Relaxed crystal structures

NaHg2O2I (P6222), relaxed in PBE:
{"group": "P6_222", "cell": {"a": 6.757, "c": 10.443}, "sites": [["Na", "3a", 0, 0, 0], ["Hg", "6f", 0.5, 0, 0.1701], ["O", "6j", 0.1497, 0.2994, 0.5], ["I", "3d", 0.5, 0, 0.5]]}

SmOI (P4/nmm), relaxed in PBE:
{"group": "P4/nmm", "origin": 2, "cell": {"a": 4.033, "c": 10.402}, "sites": [["Sm", "2c", 0.25, 0.25, 0.1099], ["O", "2a", 0.75, 0.25, 0], ["I", "2c", 0.25, 0.25, 0.7051]]}

LuOI (P4/nmm), relaxed in PBE:
{"group": "P4/nmm", "origin": 2, "cell": {"a": 3.879, "c": 10.346}, "sites": [["Lu", "2c", 0.25, 0.25, 0.1035], ["O", "2a", 0.75, 0.25, 0], ["I", "2c", 0.25, 0.25, 0.711]]}

BaBiO2I (Cmcm), relaxed in PBE:
{"group": "Cmcm", "cell": {"a": 6.136, "b": 14.486, "c": 5.918}, "sites": [["Ba", "4c", 0, 0.4, 0.25], ["Bi", "4c", 0, 0.0675, 0.25], ["O", "8e", 0.2244, 0, 0], ["I", "4c", 0, 0.7463, 0.25]]}

Pb2(BO3)I (P321), relaxed in PBE:
{"group": "P321", "cell": {"a": 5.1, "c": 7.331}, "sites": [["Pb", "2d", "1/3", "2/3", 0.1934], ["B", "1a", 0, 0, 0], ["O", "3e", 0.2722, 0, 0], ["I", "1b", 0, 0, 0.5]]}

DyOI (P4/nmm), relaxed in PBE:
{"group": "P4/nmm", "origin": 2, "cell": {"a": 3.941, "c": 10.386}, "sites": [["Dy", "2c", 0.25, 0.25, 0.1055], ["O", "2a", 0.75, 0.25, 0], ["I", "2c", 0.25, 0.25, 0.7091]]}

Dy2O2IBr (Pmma), relaxed in PBE:
{"group": "Pmma", "cell": {"a": 5.386, "b": 6.836, "c": 9.107}, "sites": [["Dy", "2e", 0.25, 0, 0.9112], ["Dy", "2f", 0.25, 0.5, 0.9225], ["O", "4g", 0, 0.2437, 0], ["I", "2e", 0.25, 0, 0.3065], ["Br", "2f", 0.25, 0.5, 0.2479]]}

Dy2O2IBr (Pmma), relaxed in PBE:
{"group": "Pmma", "cell": {"a": 5.5, "b": 5.498, "c": 10.243}, "sites": [["Dy", "2e", 0.25, 0, 0.89], ["Dy", "2f", 0.25, 0.5, 0.1086], ["O", "4g", 0, 0.2487, 0], ["I", "2e", 0.25, 0, 0.3015], ["Br", "2f", 0.25, 0.5, 0.73]]}

Dy2O2ICl (Cmcm), relaxed in PBE:
{"group": "Cmcm", "cell": {"a": 5.448, "b": 20.891, "c": 5.451}, "sites": [["Dy", "4c", 0, 0.9451, 0.25], ["Dy", "4c", 0, 0.5536, 0.25], ["O", "8e", 0.2477, 0, 0], ["I", "4c", 0, 0.1498, 0.25], ["Cl", "4c", 0, 0.3763, 0.25]]}

Er3O3ICl2 (C2/m), relaxed in PBE:
{"group": "C2/m", "cell": {"a": 16.109, "b": 5.363, "c": 11.009, "beta": 116.54}, "sites": [["Er", "4i", 0.2844, 0, 0.1127], ["Er", "4i", 0.9534, 0, 0.115], ["Er", "4i", 0.6168, 0, 0.1149], ["O", "4g", 0, 0.25, 0], ["O", "8j", 0.1667, 0.25, -0.0001], ["I", "4i", 0.8466, 0, 0.3164], ["Cl", "4i", 0.1584, 0, 0.2651], ["Cl", "4i", 0.504, 0, 0.2654]]}

Tm3O3ICl2 (C2/m), relaxed in PBE:
{"group": "C2/m", "cell": {"a": 16.022, "b": 5.334, "c": 10.997, "beta": 116.31}, "sites": [["Tm", "4i", 0.2839, 0, 0.1114], ["Tm", "4i", 0.953, 0, 0.1138], ["Tm", "4i", 0.6162, 0, 0.1138], ["O", "4g", 0, 0.25, 0], ["O", "8j", 0.1667, 0.25, -0.0001], ["I", "4i", 0.8458, 0, 0.3151], ["Cl", "4i", 0.1575, 0, 0.2642], ["Cl", "4i", 0.5036, 0, 0.2645]]}

Tm3O3ICl2 (R-3), relaxed in PBE:
{"group": "R-3", "cell": {"a": 6.542, "c": 33.762}, "sites": [["Tm", "18f", 0.3359, 0, 0.0414], ["O", "18f", 0.3317, 0, -0.0249], ["I", "6c", 0, 0, 0.1078], ["Cl", "6c", 0, 0, 0.4249], ["Cl", "6c", 0, 0, 0.7582]]}
